Relaxed point defects in Bi2S2Se (Pnma)

Each is one defect in a periodic cell, named by the atoms that it adds and removes. Nearby atoms may have rearranged, and its site needn't be the most stable one. Unless it was free, the lattice is the bulk crystal's, which may come from another functional.

One S vacancy (Bi24S23Se12, charge -1, atomic moments summing to 0.7 μB), relaxed in r2SCAN+rVV10:
59
Lattice="0 0 11.255 11.4646 0 0 0 12.1244 0" pbc="T T T"
Bi 1.859 3.03 0.517
Bi 1.869 7.032 0.502
Bi 1.883 11.108 0.524
S 7.171 7.222 0.576
S 7.153 11.083 0.572
Se 10.764 3.02 1.533
Bi 6.364 4.811 1.507
Se 10.794 7.071 1.542
Se 10.812 11.085 1.546
Bi 6.071 1.197 1.717
Bi 5.855 9.134 1.838
S 2.425 1.015 2.28
S 2.418 5.024 2.274
S 2.467 9.069 2.269
S 8.254 1.02 3.398
S 8.329 5.056 3.418
S 8.167 9.125 3.411
Bi 0.126 5.044 3.745
Bi 0.132 1.013 3.77
Bi 0.174 9.084 3.77
Se 5.115 3.049 4.038
Se 5.086 7.072 4.1
Se 5.091 11.158 4.156
S 1.387 11.13 5.041
S 1.357 3.034 5.085
Bi 7.618 3.047 5.122
S 1.376 7.062 5.05
Bi 7.594 7.105 5.13
Bi 7.624 11.135 5.152
Bi 3.882 1.034 5.987
Bi 3.866 5.12 6.009
Bi 3.914 9.117 5.982
S 10.035 0.959 6.297
S 10.031 5.002 6.316
S 10.064 9.048 6.272
Se 6.369 1.06 7.138
Se 6.375 5.059 7.11
Se 6.397 9.105 7.151
Bi 11.226 3.002 7.587
Bi 11.281 7.029 7.595
Bi 11.296 11.066 7.568
S 3.286 3.071 7.811
S 3.297 7.071 7.808
S 3.292 11.149 7.796
S 8.998 11.083 9.04
S 8.914 2.993 9.138
S 8.986 7.042 9.062
Bi 5.482 3.06 9.234
Bi 5.535 7.095 9.329
Bi 5.514 11.148 9.309
Se 0.639 0.973 9.796
Se 0.646 5.022 9.772
Se 0.657 9.069 9.779
S 4.292 9.122 10.629
S 4.326 1.087 10.658
S 4.341 5.074 10.677
Bi 9.566 0.915 10.834
Bi 9.551 9.041 10.822
Bi 9.508 5.004 10.869
